Relaxed structures: RuAl(110) on YOF(0001) (rhombohedral oxyfluoride structure)

The metal film is strained to fit the substrate, and the learned potential PET-MAD placed it. DFT then relaxed the substrate's upper half and the film's two nearest planes, with the rest of the film rigid.

The substrate's slab alone (32 F, 32 O and 32 Y atoms), relaxed in r2SCAN+rVV10:
96
Lattice="7.572 6.5575 0 -7.572 6.5575 0 0 0 30.8584" pbc="T T F"
F -1.894 3.277 5.5
F 1.892 3.277 5.5
F -3.787 6.556 5.5
F -0.001 6.556 5.5
F 3.785 6.556 5.5
F 7.571 6.556 5.5
F -1.894 9.835 5.5
F 1.892 9.835 5.5
Y -3.787 4.37 6.562
Y -0.001 4.37 6.562
Y 3.785 4.37 6.562
Y -5.679 7.649 6.562
Y -1.894 7.649 6.562
Y 1.892 7.649 6.562
Y 5.679 7.649 6.562
Y -0.001 10.928 6.562
O -0.001 2.185 7.127
O -5.68 5.463 7.127
O -1.894 5.463 7.127
O 1.892 5.463 7.127
O 5.678 5.464 7.127
O -3.787 8.742 7.127
O -0.001 8.742 7.127
O 3.785 8.742 7.127
O -3.786 4.371 8.813
O 0 4.371 8.813
O 3.786 4.371 8.813
O -5.679 7.65 8.813
O -1.893 7.65 8.813
O 1.893 7.65 8.813
O 5.679 7.65 8.813
O 0 10.928 8.813
Y 0 2.185 9.375
Y -5.679 5.464 9.375
Y -1.893 5.464 9.375
Y 1.893 5.464 9.375
Y 5.679 5.464 9.375
Y -3.786 8.743 9.375
Y 0 8.743 9.375
Y 3.786 8.743 9.375
F 0 0 10.426
F -1.893 3.279 10.426
F 1.893 3.279 10.426
F -3.786 6.558 10.426
F 0 6.558 10.426
F 3.786 6.558 10.426
F -1.893 9.836 10.426
F 1.893 9.836 10.426
F 0 2.186 11.783
F -5.679 5.465 11.783
F -1.893 5.465 11.783
F 1.893 5.465 11.783
F 5.679 5.465 11.783
F -3.786 8.743 11.783
F 0 8.743 11.783
F 3.786 8.743 11.783
Y 0 -0.001 12.832
Y -1.893 3.278 12.832
Y 1.893 3.278 12.832
Y -3.786 6.557 12.832
Y 0 6.557 12.832
Y 3.786 6.557 12.832
Y -1.893 9.836 12.832
Y 1.893 9.836 12.832
O -3.787 4.371 13.394
O 0 4.371 13.394
O 3.786 4.371 13.394
O -5.679 7.65 13.394
O -1.893 7.65 13.394
O 1.893 7.65 13.394
O 5.679 7.65 13.394
O 0 10.929 13.394
O -1.894 3.278 15.077
O 1.892 3.278 15.077
O -3.787 6.556 15.077
O -0.001 6.556 15.077
O 3.785 6.556 15.077
O 7.571 6.556 15.077
O -1.894 9.835 15.077
O 1.892 9.835 15.077
Y -3.787 4.371 15.643
Y -0.001 4.371 15.643
Y 3.785 4.371 15.643
Y -5.68 7.649 15.643
Y -1.894 7.649 15.643
Y 1.892 7.649 15.643
Y 5.678 7.649 15.643
Y -0.001 10.928 15.643
F -0.001 2.185 16.704
F -5.68 5.464 16.704
F -1.894 5.464 16.704
F 1.892 5.464 16.704
F 5.678 5.464 16.704
F -3.787 8.742 16.704
F -0.001 8.742 16.704
F 3.785 8.742 16.704

The strained film alone (32 Al and 32 Ru atoms), relaxed in r2SCAN+rVV10:
64
Lattice="7.572 6.5575 0 -7.572 6.5575 0 0 0 30.8584" pbc="T T F"
Ru 0.888 1.028 18.989
Al -1.005 2.668 19.003
Al 1.834 3.488 19.003
Ru -2.899 4.307 18.989
Al 4.674 4.307 19.003
Ru -0.059 5.127 18.989
Al -4.791 5.947 19.003
Ru 2.78 5.947 18.989
Al -1.952 6.766 19.003
Ru 5.62 6.766 18.989
Al 0.888 7.586 19.003
Ru -3.845 8.406 18.989
Al 3.727 8.406 19.003
Ru -1.006 9.225 18.989
Ru 1.834 10.045 18.989
Al -0.059 11.684 19.003
Al -0.532 0.618 21.095
Ru -2.425 2.257 21.099
Ru 0.414 3.077 21.099
Al -4.318 3.897 21.095
Ru 3.254 3.897 21.099
Al -1.479 4.716 21.095
Ru -6.211 5.536 21.099
Al 1.361 5.536 21.095
Ru -3.372 6.356 21.099
Al 4.2 6.356 21.095
Ru -0.532 7.175 21.099
Al -5.265 7.995 21.095
Ru 2.307 7.995 21.099
Al -2.425 8.815 21.095
Al 0.414 9.634 21.095
Ru -1.479 11.274 21.099
Ru 0.887 1.028 23.189
Al -1.006 2.667 23.189
Al 1.834 3.487 23.189
Ru -2.899 4.307 23.189
Al 4.673 4.307 23.189
Ru -0.059 5.126 23.189
Al -4.792 5.946 23.189
Ru 2.78 5.946 23.189
Al -1.952 6.766 23.189
Ru 5.62 6.766 23.189
Al 0.887 7.585 23.189
Ru -3.845 8.405 23.189
Al 3.727 8.405 23.189
Ru -1.006 9.225 23.189
Ru 1.834 10.044 23.189
Al -0.059 11.684 23.189
Al -0.532 0.618 25.294
Ru -2.426 2.257 25.294
Ru 0.414 3.077 25.294
Al -4.318 3.897 25.294
Ru 3.253 3.897 25.294
Al -1.479 4.717 25.294
Ru -6.212 5.536 25.294
Al 1.361 5.536 25.294
Ru -3.372 6.356 25.294
Al 4.2 6.356 25.294
Ru -0.532 7.176 25.294
Al -5.265 7.995 25.294
Ru 2.307 7.995 25.294
Al -2.425 8.815 25.294
Al 0.414 9.635 25.294
Ru -1.479 11.274 25.294
